Relaxed structures from a DFT study of randomly placed interstitial N atoms in Ir (Fm-3m); 5.8 per 100 lattice sites

They can include metastable forms, forms that only their symmetry keeps from distorting, and reference structures, such as a clean host or a free molecule. Many lattices were held, and may come from another functional. Learned potentials proposed many of the starting structures, and made any amorphous part.

A periodic cell (208 Ir and 12 N atoms), relaxed in PBEsol with the lattice free:
220
Lattice="3.905 -9.6932 9.7054 3.8858 -7.7849 -11.6689 13.6127 5.8145 0.0204" pbc="T T T"
Ir 5.844 -7.765 -9.73
Ir 7.785 -5.841 -9.709
Ir 11.662 -5.79 -9.734
Ir 9.723 -3.887 -9.71
Ir 17.542 -3.862 -9.714
Ir 15.568 -1.99 -9.69
Ir 13.763 -4.029 -9.564
Ir 5.829 -9.687 -7.825
Ir 3.906 -7.761 -7.79
Ir 7.766 -7.758 -7.791
Ir 11.77 -7.62 -7.819
Ir 5.818 -5.828 -7.773
Ir 9.764 -5.834 -7.762
Ir 11.685 -3.889 -7.757
Ir 13.637 -1.956 -7.754
Ir 15.558 -0.029 -7.766
Ir 13.654 -5.821 -7.704
Ir 17.539 -5.832 -7.708
Ir 15.615 -3.878 -7.692
Ir 7.915 -4.024 -7.621
N 10.664 -8.808 -6.775
N 8.749 -10.725 -6.698
Ir 5.998 -11.521 -5.972
Ir 17.329 -7.878 -5.969
Ir 5.783 -7.746 -5.86
Ir 3.869 -5.823 -5.865
Ir 13.622 -7.764 -5.776
Ir 7.731 -5.847 -5.811
Ir 11.694 -5.816 -5.816
Ir 15.546 -5.83 -5.799
Ir 5.796 -3.881 -5.841
Ir 9.778 -3.883 -5.795
Ir 13.632 -3.872 -5.818
Ir 17.531 -3.884 -5.809
Ir 7.762 -1.956 -5.823
Ir 11.681 -1.967 -5.825
Ir 15.579 -1.943 -5.832
Ir 13.623 -0.019 -5.834
Ir 11.819 -9.862 -5.654
Ir 7.648 -9.538 -5.679
Ir 9.575 -7.659 -5.692
Ir 9.88 -11.811 -5.619
N 18.483 -6.809 -4.858
Ir 7.772 -3.883 -3.975
Ir 13.641 -1.94 -3.95
Ir 7.804 -11.669 -3.868
Ir 15.575 -11.647 -3.905
Ir 9.74 -9.724 -3.878
Ir 17.472 -9.688 -3.882
Ir 3.873 -7.771 -3.919
Ir 11.68 -7.772 -3.888
Ir 15.556 -7.782 -3.87
Ir 5.803 -5.873 -3.948
Ir 9.751 -5.83 -3.887
Ir 13.616 -5.832 -3.871
Ir 3.883 -3.892 -3.923
Ir 11.694 -3.906 -3.877
Ir 15.544 -3.856 -3.911
Ir 5.828 -1.952 -3.903
Ir 9.735 -1.969 -3.886
Ir 7.778 -0.061 -3.852
Ir 11.674 0.013 -3.911
Ir 15.574 0 -3.909
Ir 13.612 1.913 -3.886
Ir 9.732 -13.666 -3.84
Ir 11.725 -11.69 -3.792
Ir 5.806 -9.704 -3.847
Ir 13.667 -9.723 -3.824
Ir 7.751 -7.764 -3.818
Ir 17.384 -5.688 -3.756
Ir 19.596 -7.904 -3.739
Ir 15.411 -13.703 -2.109
Ir 17.653 -11.528 -2.073
Ir 5.967 -4.026 -2.119
Ir 9.558 -4.029 -2.069
Ir 11.82 -1.855 -2.112
Ir 3.764 -1.811 -2.102
Ir 9.747 -15.586 -1.973
Ir 5.826 -11.694 -1.983
Ir 7.807 -9.756 -1.972
Ir 11.685 -9.684 -1.973
Ir 5.77 -7.793 -1.97
Ir 9.748 -7.826 -1.99
Ir 7.712 -5.91 -1.976
Ir 3.883 -5.8 -2.01
Ir 1.937 -3.885 -1.976
Ir 13.68 -3.896 -1.999
Ir 15.538 -1.947 -1.995
Ir 5.831 0.005 -1.957
Ir 9.729 -0.011 -1.952
Ir 13.67 0.002 -1.982
Ir 7.8 -13.596 -1.932
Ir 11.677 -13.608 -1.925
Ir 9.749 -11.677 -1.949
Ir 13.675 -11.658 -1.949
Ir 15.585 -9.718 -1.924
Ir 19.5 -9.73 -1.903
Ir 13.633 -7.774 -1.94
Ir 17.51 -7.79 -1.92
Ir 15.568 -5.853 -1.933
Ir 11.674 -5.834 -1.936
Ir 17.489 -3.882 -1.903
Ir 7.78 -1.957 -1.936
Ir 11.678 1.927 -1.935
Ir 13.588 3.833 -1.9
N 16.534 -12.632 -0.968
N 4.898 -2.894 -1
N 10.694 -2.944 -0.962
Ir 3.739 -7.63 -0.162
Ir 9.544 -5.994 -0.161
Ir 9.628 -13.76 -0.12
Ir 11.819 -11.518 -0.141
Ir 5.951 -9.88 -0.145
Ir 7.703 -7.83 -0.065
Ir 13.728 -5.931 -0.071
Ir 5.82 -5.843 -0.053
Ir 11.831 -0.141 -0.139
Ir 9.606 2.087 -0.141
Ir 7.768 -15.57 -0.01
Ir 7.812 -11.707 -0.007
Ir 9.726 -9.747 -0.044
Ir 13.619 -9.652 0.007
Ir 17.541 -9.73 0.018
Ir 11.66 -7.752 -0.001
Ir 15.607 -7.814 -0.005
Ir 19.458 -7.781 0.008
Ir 17.513 -5.863 -0.001
Ir 12.012 -3.964 0.031
Ir 7.765 -3.874 -0.005
Ir 15.579 -3.915 0.005
Ir 13.7 -1.954 0.004
Ir 1.904 -1.945 -0.033
Ir 0.002 -0.003 0.003
Ir 3.876 -0.005 -0.008
Ir 15.502 0.019 -0.002
Ir 7.772 0.087 -0.016
Ir 5.778 1.94 -0.012
Ir 13.608 1.934 0.003
Ir 11.688 3.888 0.02
Ir 3.745 -3.983 0.082
Ir 5.973 -1.781 0.132
Ir 9.593 -1.805 0.131
Ir 15.445 -11.515 0.155
N 4.878 -8.716 0.95
N 10.708 -12.613 0.977
N 10.555 -4.859 0.984
N 10.745 0.999 0.965
Ir 9.575 -7.909 1.782
Ir 5.825 -3.931 1.85
Ir 3.806 -1.91 1.844
Ir 7.775 -13.609 1.924
Ir 5.833 -11.683 1.93
Ir 7.699 -9.712 1.911
Ir 11.666 -9.715 1.948
Ir 13.67 -7.839 1.946
Ir 17.513 -7.792 1.942
Ir 15.546 -5.895 1.913
Ir 3.888 -5.844 1.88
Ir 7.794 -5.755 1.928
Ir 12.02 -5.798 1.902
Ir 1.874 -3.872 1.917
Ir 11.684 -1.968 1.936
Ir 15.595 -1.95 1.949
Ir 5.83 0.107 1.945
Ir 13.607 -11.652 1.986
Ir 15.603 -9.695 1.988
Ir 13.712 -3.817 1.965
Ir 7.748 -1.885 2
Ir 13.627 -0.022 1.959
Ir 9.584 -11.501 2.066
Ir 5.989 -7.591 2.052
Ir 17.387 -4.038 2.069
Ir 9.564 -3.703 2.126
Ir 9.625 -0.092 2.077
Ir 11.866 2.061 2.106
N 10.678 -6.788 2.895
Ir 5.724 -1.968 3.559
Ir 3.804 -3.993 3.722
Ir 4.043 -7.62 3.771
Ir 15.439 -4.062 3.811
Ir 7.74 -11.639 3.892
Ir 13.653 -9.75 3.886
Ir 5.845 -9.699 3.868
Ir 9.731 -9.678 3.917
Ir 15.582 -7.769 3.896
Ir 19.452 -7.775 3.883
Ir 7.817 -7.747 3.9
Ir 17.513 -5.876 3.907
Ir 5.879 -5.748 3.919
Ir 11.672 -3.901 3.885
Ir 13.603 -1.963 3.863
Ir 11.642 0.014 3.876
Ir 15.547 -0.014 3.884
Ir 11.799 -7.913 4.018
Ir 13.627 -5.894 3.965
Ir 9.588 -5.674 4.029
Ir 7.702 -3.795 3.951
Ir 9.766 -1.914 3.992
N 16.535 -2.917 4.886
Ir 5.831 -11.706 5.771
Ir 7.798 -9.66 5.787
Ir 5.85 -7.762 5.83
Ir 9.737 -7.764 5.83
Ir 3.918 -5.816 5.828
Ir 11.684 -5.834 5.831
Ir 13.615 -3.879 5.83
Ir 13.664 -7.786 5.855
Ir 7.777 -5.869 5.871
Ir 15.575 -5.845 5.857
Ir 9.763 -3.9 5.885
Ir 11.651 -1.965 5.861
Ir 17.661 -4.03 5.973
Ir 15.417 -1.797 5.961
Ir 11.658 -7.779 7.71
Ir 9.702 -5.831 7.746
Ir 13.634 -5.786 7.735
Ir 5.854 -9.685 7.796
Ir 3.937 -7.787 7.771
Ir 7.789 -7.778 7.779
Ir 15.599 -3.884 7.752

A periodic cell (208 Ir and 12 N atoms), relaxed in PBEsol with the lattice free:
220
Lattice="3.888 -7.7646 -11.6616 -11.6514 3.8845 -7.7719 7.7771 11.6611 -3.8963" pbc="T T T"
Ir -2.072 3.763 -21.216
Ir 0.12 5.968 -21.245
Ir -4.028 0.137 -19.576
Ir -5.829 -1.947 -19.432
Ir -1.926 1.911 -19.429
Ir -3.923 3.88 -19.416
Ir 0.005 3.889 -19.444
Ir -1.921 5.834 -19.408
Ir 1.943 5.83 -19.439
Ir -0.007 7.822 -19.417
N -2.913 -0.947 -18.46
Ir 3.748 1.819 -17.652
Ir 5.97 4.057 -17.652
Ir 0.048 1.949 -17.555
Ir 3.81 5.692 -17.646
Ir -5.828 -3.893 -17.524
Ir -7.758 -1.969 -17.517
Ir -5.846 -0.003 -17.503
Ir -3.85 1.946 -17.526
Ir -1.962 3.9 -17.544
Ir 1.928 3.889 -17.521
Ir -3.868 5.806 -17.486
Ir 0.001 5.844 -17.504
Ir -1.913 7.764 -17.487
Ir 1.907 7.807 -17.537
Ir -1.927 11.634 -17.476
Ir -4.014 -2.064 -17.359
Ir -1.794 0.158 -17.363
Ir 0.005 9.718 -17.449
N 4.893 2.899 -16.551
N 4.893 6.842 -16.548
Ir -5.668 2.091 -15.683
Ir -0.123 3.787 -15.724
Ir 2.075 5.999 -15.697
Ir 0.031 -3.842 -15.612
Ir -1.942 -1.918 -15.634
Ir -7.86 -0.161 -15.626
Ir -3.915 0.003 -15.589
Ir 1.985 1.934 -15.592
Ir -5.791 5.802 -15.578
Ir -1.913 5.84 -15.564
Ir -3.813 7.755 -15.583
Ir -1.931 9.711 -15.557
Ir -3.891 -3.919 -15.546
Ir -5.851 -1.957 -15.53
Ir 1.94 -1.908 -15.543
Ir 0.048 0.029 -15.546
Ir 3.849 -0.004 -15.511
Ir -1.978 1.962 -15.512
Ir -3.826 3.913 -15.532
Ir 7.779 3.907 -15.522
Ir 0.011 7.79 -15.547
Ir 1.913 9.703 -15.513
Ir 5.976 1.805 -15.403
Ir 3.788 4.014 -15.423
Ir 5.949 5.721 -15.392
Ir 3.796 7.926 -15.396
N -6.777 1.005 -14.554
N 0.998 4.868 -14.581
Ir -1.807 -3.725 -13.8
Ir -5.655 7.649 -13.755
Ir -2.078 -0.118 -13.744
Ir 0.161 2.095 -13.74
Ir -3.87 9.693 -13.658
Ir 0.041 -5.769 -13.628
Ir 1.954 -3.853 -13.617
Ir -3.886 -2.003 -13.628
Ir 0.041 -1.869 -13.647
Ir 3.879 -1.932 -13.592
Ir 1.964 0.019 -13.581
Ir 5.829 -0.04 -13.584
Ir 3.93 1.892 -13.58
Ir 7.808 1.944 -13.551
Ir -3.881 1.952 -13.605
Ir 5.814 3.831 -13.551
Ir -5.802 3.904 -13.586
Ir -1.922 3.904 -13.602
Ir 9.721 3.894 -13.575
Ir -3.835 5.803 -13.612
Ir 3.91 5.861 -13.555
Ir -1.965 7.797 -13.619
Ir 1.92 7.775 -13.559
Ir 5.847 7.779 -13.581
Ir 0.016 9.706 -13.605
Ir 3.853 9.738 -13.571
Ir -1.874 11.609 -13.609
Ir -5.694 -0.146 -13.469
Ir -0.127 5.975 -13.482
Ir -7.892 2.093 -13.442
Ir 2.114 3.789 -13.432
Ir 7.658 5.666 -13.423
N -0.951 0.985 -12.637
Ir 2.085 -5.952 -11.787
Ir -0.126 -3.735 -11.811
Ir -3.699 11.526 -11.819
Ir 3.88 -3.875 -11.654
Ir 1.985 -1.953 -11.673
Ir -1.969 -1.925 -11.696
Ir -5.823 1.948 -11.659
Ir -3.907 3.917 -11.663
Ir -0.004 3.936 -11.688
Ir -5.828 5.845 -11.668
Ir 1.958 5.845 -11.656
Ir 7.796 7.728 -11.677
Ir -3.867 7.762 -11.668
Ir 3.877 7.777 -11.654
Ir -1.905 9.664 -11.674
Ir 1.949 9.718 -11.661
Ir 0.013 11.652 -11.671
Ir -1.91 13.592 -11.672
Ir 5.792 -1.925 -11.647
Ir -7.733 -0.015 -11.646
Ir -3.898 0.023 -11.642
Ir 3.904 0.005 -11.645
Ir 2.011 1.918 -11.64
Ir 5.841 1.923 -11.639
Ir 7.79 3.82 -11.604
Ir -7.75 3.931 -11.617
Ir 3.95 3.862 -11.611
Ir -1.955 5.831 -11.645
Ir 5.801 5.814 -11.615
Ir 9.697 5.789 -11.625
Ir 0.005 7.791 -11.638
Ir 0.152 -0.12 -11.509
Ir -9.603 1.801 -11.487
Ir -2.063 2.087 -11.52
Ir -5.687 9.851 -11.549
N 0.937 -4.879 -10.687
N -4.822 12.581 -10.679
Ir 0.15 2.094 -9.852
Ir -2.058 -0.136 -9.821
Ir -3.869 5.847 -9.755
Ir 5.837 7.728 -9.769
Ir -0.034 9.703 -9.775
Ir 1.953 11.708 -9.78
Ir -0.001 -1.971 -9.672
Ir 3.931 -1.901 -9.711
Ir -5.823 0.01 -9.697
Ir 2 -0.006 -9.663
Ir 5.843 0.032 -9.743
Ir -7.735 1.936 -9.689
Ir -3.918 1.95 -9.688
Ir 3.921 1.938 -9.705
Ir -9.712 3.883 -9.699
Ir -5.831 3.867 -9.74
Ir -1.943 3.937 -9.686
Ir 1.978 3.927 -9.733
Ir 5.867 3.875 -9.695
Ir -7.779 5.799 -9.688
Ir -0.003 5.829 -9.735
Ir 3.886 5.788 -9.739
Ir 7.789 5.808 -9.718
Ir -5.814 7.773 -9.734
Ir -1.948 7.762 -9.725
Ir 1.933 7.778 -9.744
Ir -3.858 9.693 -9.716
Ir 3.901 9.749 -9.747
Ir -1.933 11.648 -9.747
Ir -0.001 13.602 -9.739
Ir 2.048 -3.74 -9.618
N -0.935 0.98 -8.733
Ir 4.014 7.663 -7.956
Ir 1.802 9.861 -7.965
Ir -5.716 5.718 -7.931
Ir -1.969 -1.952 -7.789
Ir -3.901 0.027 -7.761
Ir 3.939 0.027 -7.775
Ir -5.832 1.952 -7.782
Ir 1.974 2.003 -7.8
Ir -11.605 3.853 -7.78
Ir -7.765 3.868 -7.768
Ir -3.892 3.899 -7.78
Ir 0.002 3.908 -7.781
Ir 3.895 3.903 -7.789
Ir -1.952 5.839 -7.776
Ir 1.908 5.824 -7.821
Ir 5.871 5.801 -7.801
Ir -0.015 7.741 -7.821
Ir -3.884 7.765 -7.798
Ir 7.772 7.765 -7.764
Ir -1.968 9.718 -7.833
Ir 5.833 9.699 -7.814
Ir -0.038 11.66 -7.839
Ir 3.91 11.693 -7.841
Ir 1.999 -1.957 -7.731
Ir 0.163 -0.127 -7.622
Ir -2.058 2.075 -7.629
N 2.859 8.734 -6.833
Ir 3.749 5.972 -5.98
Ir -0.128 -2.11 -5.936
Ir 2.092 0.204 -5.92
Ir -5.843 3.88 -5.863
Ir -3.899 5.834 -5.855
Ir 5.837 7.789 -5.855
Ir 7.778 9.707 -5.851
Ir 5.817 11.687 -5.87
Ir -1.945 0.004 -5.837
Ir -3.913 1.968 -5.817
Ir -0.012 1.976 -5.824
Ir 3.949 1.996 -5.838
Ir -1.951 3.937 -5.828
Ir 1.931 3.89 -5.842
Ir -0.048 5.798 -5.835
Ir -1.976 7.744 -5.846
Ir 3.978 9.884 -5.768
Ir 1.762 7.646 -5.694
N 0.98 -0.961 -4.854
N 4.856 4.857 -4.88
Ir 5.758 9.864 -3.994
Ir 1.91 1.937 -3.878
Ir -5.838 1.981 -3.944
Ir -1.966 2.011 -3.916
Ir -0.021 3.899 -3.902
Ir 1.917 5.8 -3.854
Ir 3.917 7.758 -3.901
Ir -0.151 0.145 -3.765
Ir 3.74 3.756 -3.761
Ir 0.021 1.99 -1.954
Ir 3.847 5.82 -1.982
Ir 1.865 3.879 -1.936

A periodic cell (208 Ir and 12 N atoms), relaxed in PBEsol with the lattice free:
220
Lattice="-0.0034 11.6762 -7.7651 0.0085 -7.7827 -11.6453 -15.5416 0.0084 0.0058" pbc="T T T"
Ir -11.642 3.889 -19.396
N -2.915 2.81 -18.473
Ir -15.389 1.797 -17.632
Ir -5.668 3.747 -17.64
Ir -11.683 1.952 -17.499
Ir -13.574 3.891 -17.489
Ir -1.986 4.257 -17.531
Ir -7.814 1.944 -17.418
Ir -9.714 3.901 -17.444
Ir -4.008 1.734 -17.32
N -6.785 4.963 -16.72
N -0.993 2.896 -16.553
Ir -9.908 1.764 -15.661
Ir -0.054 -0.008 -15.575
Ir -13.591 1.997 -15.565
Ir -3.842 3.862 -15.551
Ir -5.846 -1.959 -15.505
Ir -3.917 -0.1 -15.476
Ir -11.721 -0.034 -15.541
Ir -7.771 0.013 -15.521
Ir -5.827 1.916 -15.47
Ir -11.66 3.91 -15.53
Ir -9.711 5.835 -15.518
Ir -13.559 5.871 -15.512
Ir -1.929 5.859 -15.475
Ir -2.092 1.787 -15.411
Ir -7.67 3.886 -15.421
Ir -15.409 4.025 -15.416
Ir -5.728 5.868 -15.403
N -8.907 2.81 -14.448
Ir -11.503 -1.982 -13.655
Ir -13.769 0.167 -13.742
Ir -13.581 -3.865 -13.597
Ir -5.857 -3.851 -13.583
Ir -1.932 -3.832 -13.605
Ir -7.799 -1.9 -13.608
Ir 0.006 -1.941 -13.596
Ir -9.709 0.025 -13.585
Ir -5.8 -0.038 -13.576
Ir -1.947 -0.042 -13.559
Ir -3.908 1.948 -13.56
Ir -11.679 1.961 -13.581
Ir -0.038 1.976 -13.595
Ir -13.573 3.9 -13.56
Ir -1.936 3.867 -13.592
Ir -15.53 5.86 -13.563
Ir -11.691 5.893 -13.58
Ir -5.731 7.65 -13.595
Ir -1.899 7.746 -13.609
Ir -13.6 7.787 -13.573
Ir -9.715 7.778 -13.593
Ir -9.687 -3.846 -13.531
Ir -3.879 -1.955 -13.546
Ir -5.785 3.867 -13.515
Ir -3.833 5.768 -13.548
Ir -7.793 5.85 -13.545
Ir -7.642 1.808 -13.424
Ir -9.896 4.052 -13.408
N -12.677 -0.901 -12.594
Ir -9.791 -5.839 -11.7
Ir -1.881 -5.693 -11.726
Ir -15.512 -3.885 -11.678
Ir -7.787 -3.786 -11.691
Ir -5.887 -1.934 -11.687
Ir -0.024 0.008 -11.655
Ir -3.876 0.054 -11.67
Ir -13.603 1.962 -11.654
Ir -1.932 1.952 -11.662
Ir -15.533 3.885 -11.667
Ir -1.902 5.79 -11.662
Ir -3.87 7.671 -11.66
Ir -7.797 -7.77 -11.636
Ir -3.85 -7.38 -11.616
Ir -13.592 -5.834 -11.643
Ir -5.898 -5.715 -11.627
Ir -11.674 -3.89 -11.648
Ir -3.898 -3.862 -11.641
Ir -9.72 -1.897 -11.617
Ir -1.942 -1.939 -11.64
Ir -7.786 -0.017 -11.622
Ir -9.683 1.999 -11.621
Ir -5.787 1.96 -11.591
Ir -11.702 3.892 -11.59
Ir -7.759 3.907 -11.631
Ir -3.865 3.874 -11.633
Ir -13.585 5.84 -11.645
Ir -5.828 5.796 -11.617
Ir -9.75 5.853 -11.571
Ir -15.499 7.769 -11.643
Ir -11.642 7.786 -11.641
Ir -13.741 -2.05 -11.499
Ir -11.522 0.177 -11.504
Ir -7.91 7.666 -11.482
Ir -7.974 -5.622 -9.908
Ir -4.047 -1.801 -9.885
Ir -1.767 -3.986 -9.804
Ir -11.691 -1.924 -9.751
Ir -3.689 9.527 -9.792
Ir -15.437 -5.812 -9.686
Ir -11.644 -5.838 -9.69
Ir -13.57 -3.898 -9.673
Ir -9.797 -3.834 -9.724
Ir -5.869 -3.825 -9.685
Ir -7.796 -1.938 -9.695
Ir -0.02 -1.917 -9.668
Ir -13.617 0.03 -9.717
Ir -9.671 0.026 -9.679
Ir -5.886 0.045 -9.733
Ir -1.942 0.012 -9.704
Ir -3.847 1.946 -9.697
Ir -15.506 1.957 -9.742
Ir -11.662 1.991 -9.669
Ir -7.768 1.978 -9.723
Ir -13.591 3.887 -9.697
Ir -9.692 3.896 -9.7
Ir -5.81 3.888 -9.695
Ir -1.935 3.913 -9.744
Ir -15.494 5.802 -9.744
Ir -11.641 5.83 -9.694
Ir -7.763 5.811 -9.668
Ir -3.879 5.812 -9.711
Ir -1.879 7.65 -9.739
Ir -13.523 7.742 -9.725
Ir -5.82 7.747 -9.699
Ir -11.622 9.724 -9.703
Ir -3.945 -5.687 -9.629
Ir -9.741 7.793 -9.643
Ir -15.335 9.558 -9.589
Ir -7.789 9.699 -9.645
N -2.909 -2.851 -8.76
N -4.789 10.641 -8.676
Ir -4.029 -0.123 -7.884
Ir -11.683 -0.032 -7.857
Ir -1.798 2.087 -7.897
Ir -1.767 9.533 -7.917
Ir -11.651 -3.889 -7.769
Ir -7.801 -3.906 -7.767
Ir -9.756 -1.969 -7.846
Ir -5.881 -1.966 -7.754
Ir -13.577 -1.947 -7.775
Ir -15.491 0.049 -7.758
Ir -7.746 0.053 -7.795
Ir -13.587 1.964 -7.78
Ir -9.667 1.971 -7.805
Ir -5.798 1.955 -7.801
Ir -11.638 3.899 -7.765
Ir -7.756 3.916 -7.778
Ir -3.877 3.897 -7.766
Ir -0.003 3.934 -7.813
Ir -13.542 5.846 -7.819
Ir -9.734 5.799 -7.761
Ir -5.827 5.834 -7.766
Ir -1.941 5.807 -7.769
Ir -15.482 7.655 -7.786
Ir -3.877 7.732 -7.774
Ir -11.642 7.784 -7.755
Ir -13.511 9.729 -7.77
Ir -15.541 11.671 -7.755
Ir -15.504 -3.88 -7.745
Ir -7.82 7.712 -7.747
Ir -9.707 9.736 -7.731
Ir -3.954 -3.984 -7.609
Ir -1.79 -1.796 -7.614
Ir -5.979 9.532 -7.634
N -2.903 0.981 -6.767
Ir -7.904 -1.822 -5.981
Ir -9.872 -0.151 -5.992
Ir -11.534 1.822 -6.005
Ir -13.744 4.055 -5.976
Ir -13.55 0.002 -5.858
Ir -7.625 2.076 -5.948
Ir -9.72 7.743 -5.86
Ir -1.945 7.763 -5.862
Ir -15.452 -1.96 -5.793
Ir -11.677 -2 -5.829
Ir -3.914 -1.929 -5.815
Ir -5.818 0 -5.808
Ir -15.528 1.993 -5.838
Ir -9.704 3.888 -5.836
Ir -1.942 3.9 -5.823
Ir -5.834 3.971 -5.829
Ir -11.649 5.84 -5.833
Ir -7.795 5.823 -5.812
Ir -3.88 5.842 -5.832
Ir -0.046 5.851 -5.807
Ir -13.577 7.723 -5.824
Ir -5.888 7.697 -5.778
Ir -4.025 2.102 -5.676
Ir -1.789 -0.109 -5.641
N -8.765 0.958 -4.876
N -12.617 2.949 -4.901
N -6.814 -2.843 -4.778
Ir -2.037 -2.148 -4.011
Ir -15.38 0.097 -3.972
Ir -13.537 -1.956 -3.891
Ir -9.717 -1.955 -3.89
Ir -11.65 -0.011 -3.881
Ir -3.842 0.074 -3.869
Ir -5.873 2.008 -3.855
Ir -1.932 2.001 -3.877
Ir -7.785 3.907 -3.878
Ir -0.015 3.899 -3.879
Ir -3.894 3.973 -3.862
Ir -13.627 5.836 -3.885
Ir -1.959 5.85 -3.898
Ir -9.679 5.888 -3.908
Ir -11.511 4.045 -3.789
Ir -5.646 -1.791 -3.683
Ir -7.658 -0.126 -3.739
Ir -13.671 1.866 -3.738
Ir -9.838 2.073 -3.737
N -0.951 -1.029 -2.883
Ir -3.889 2.068 -2.002
Ir -13.556 -0.034 -1.905
Ir -9.723 -0.01 -1.933
Ir -5.891 0.187 -1.942
Ir -11.699 1.939 -1.911
Ir -7.816 1.992 -1.904
Ir -0.009 1.974 -1.923
Ir -2.062 0.159 -1.836
